Relaxed surfaces of RhCuAl2 (Cmme)

Miller indices refer to the conventional cell with roughly a = 5.1 Å, b = 8.1 Å, c = 5.1 Å. A slab's termination, or an adsorbate's site, needn't be the most stable one. Unless it was free, the lattice is the bulk crystal's, which may come from another functional.

A (110) slab (12 Al, 6 Cu and 6 Rh atoms), relaxed in r2SCAN+rVV10:
24
Lattice="4.7558 0 0 0 5.1344 0 0 0 25.0571" pbc="T T F"
Al 2.014 2.524 6.968
Cu 2.094 0.027 7.219
Al 4.47 4.216 7.176
Rh 4.447 1.616 7.318
Al 1.02 0.898 9.324
Al 3.332 2.582 9.251
Rh 0.99 3.486 9.35
Cu 3.403 5.122 9.358
Al 4.708 2.577 11.44
Cu 4.729 0.012 11.47
Rh 2.342 1.651 11.467
Al 2.345 4.237 11.456
Al 3.685 0.897 13.602
Al 1.322 2.557 13.617
Rh 3.688 3.483 13.59
Cu 1.301 5.122 13.587
Cu 2.627 0.012 15.699
Rh 0.284 1.648 15.708
Al 0.254 4.236 15.733
Al 2.698 2.553 15.806
Rh 1.583 3.519 17.739
Cu 3.936 5.107 17.838
Al 1.56 0.918 17.881
Al 4.016 2.61 18.089

A (111) slab (16 Al, 8 Cu and 8 Rh atoms), relaxed in r2SCAN+rVV10:
32
Lattice="4.7558 0 0 2.0594 6.6887 0 0 0 27.0017" pbc="T T F"
Al 0.54 1.316 7.403
Al 6.023 5.562 7.699
Cu 2.891 1.959 7.856
Rh 3.758 6.125 8.414
Rh 5.151 3.3 8.819
Al 2.745 4.044 9.203
Cu 4.117 0.659 9.522
Al 1.717 1.353 10.002
Al 5.123 5.293 10.451
Al 4.066 2.71 11.005
Cu 2.76 5.939 11.05
Rh 1.709 3.362 11.611
Rh 3.049 0.583 12.114
Al 0.667 1.28 12.656
Cu 4.096 4.63 12.69
Al 1.712 5.306 13.257
Al 3.044 2.577 13.745
Cu 5.416 3.253 14.312
Al 4.089 6.602 14.346
Rh 4.404 0.61 14.888
Rh 3.047 4.52 15.391
Cu 1.996 1.943 15.951
Al 5.446 5.173 15.996
Al 4.388 2.589 16.551
Al 3.039 6.529 17
Cu 3.336 0.535 17.479
Al 2.011 3.839 17.799
Rh 4.361 4.583 18.183
Rh 0.998 1.758 18.588
Cu 1.864 5.924 19.146
Al 3.489 2.32 19.303
Al 4.216 6.567 19.598

A (221) slab (24 Al, 12 Cu and 12 Rh atoms), relaxed in r2SCAN+rVV10:
48
Lattice="4.7558 0 0 2.0594 11.1277 0 0 0 26.8958" pbc="T T F"
Al 0.552 0.456 7.431
Cu 2.889 1.295 7.696
Rh 5.152 2.745 8.303
Al 2.731 3.684 8.299
Al 6.029 9.294 8.426
Rh 3.768 10.077 8.95
Al 5.168 5.155 9.137
Cu 2.793 5.953 9.532
Cu 4.099 0.411 9.63
Al 1.714 1.244 9.911
Rh 5.166 7.454 10.14
Al 2.756 8.31 10.318
Al 4.029 2.838 10.454
Rh 1.69 3.628 10.871
Al 5.122 9.839 11.141
Cu 4.107 5.148 11.489
Cu 2.754 10.663 11.505
Al 1.715 5.982 11.816
Rh 3.046 1.101 12.134
Al 0.659 1.953 12.446
Al 4.081 7.522 12.422
Rh 1.717 8.354 12.808
Al 3.05 3.509 13.098
Cu 5.425 4.334 13.445
Cu 4.086 9.881 13.451
Al 6.462 10.706 13.798
Rh 3.039 5.86 14.087
Al 2.038 1.133 14.449
Al 5.431 6.692 14.474
Rh 4.406 1.986 14.761
Al 3.041 8.232 15.08
Cu 2.002 3.551 15.39
Cu 5.405 9.066 15.407
Al 4.39 4.376 15.755
Rh 3.066 10.586 16.025
Al 3.423 0.249 16.442
Al 2 5.904 16.578
Rh 4.346 6.76 16.756
Al 0.982 1.842 16.985
Cu 3.354 2.675 17.266
Cu 1.963 8.261 17.364
Al 4.344 9.06 17.759
Rh 0.988 4.137 17.946
Al 3.482 4.92 18.47
Rh 2.301 0.342 18.593
Al 2.025 10.53 18.596
Cu 4.563 1.791 19.2
Al 2.144 2.631 19.465

A (112) slab (20 Al, 10 Cu and 10 Rh atoms), relaxed in r2SCAN+rVV10:
40
Lattice="4.7558 0 0 -0.6371 9.9935 0 0 0 24.2511" pbc="T T F"
Al 1.253 6.104 7.221
Cu 4.214 0.916 7.408
Rh 0.38 3.567 7.595
Al 2.625 8.532 7.593
Al 1.781 1.409 7.898
Al 2.736 4.1 8.038
Rh 3.718 6.37 8.017
Cu 0.201 8.999 8.19
Al 4.052 2.328 9.42
Cu 1.412 7.249 9.451
Al 0.368 4.931 9.675
Rh 2.402 9.935 9.714
Al 3.789 7.673 10.135
Rh 1.706 2.704 10.187
Al 0.661 0.399 10.41
Cu 2.742 5.342 10.434
Cu 4.092 3.582 11.603
Al 1.38 8.587 11.62
Al 3.047 1.27 11.911
Rh 0.354 6.24 11.901
Al 1.709 4.006 12.34
Rh 3.765 9.029 12.351
Cu 0.664 1.694 12.648
Al 2.739 6.682 12.631
Al 4.095 4.877 13.841
Cu 1.376 9.928 13.817
Rh 3.05 2.571 14.065
Al 0.33 7.596 14.116
Rh 1.717 5.334 14.538
Al 4.388 0.344 14.576
Al 0.704 2.948 14.831
Cu 2.706 8.021 14.8
Cu 3.918 6.271 16.062
Al 2.02 1.176 16.213
Rh 0.4 8.9 16.234
Al 2.975 3.866 16.353
Rh 4.375 1.708 16.657
Al 1.494 6.737 16.658
Cu 0.542 4.36 16.843
Al 2.865 9.165 17.03
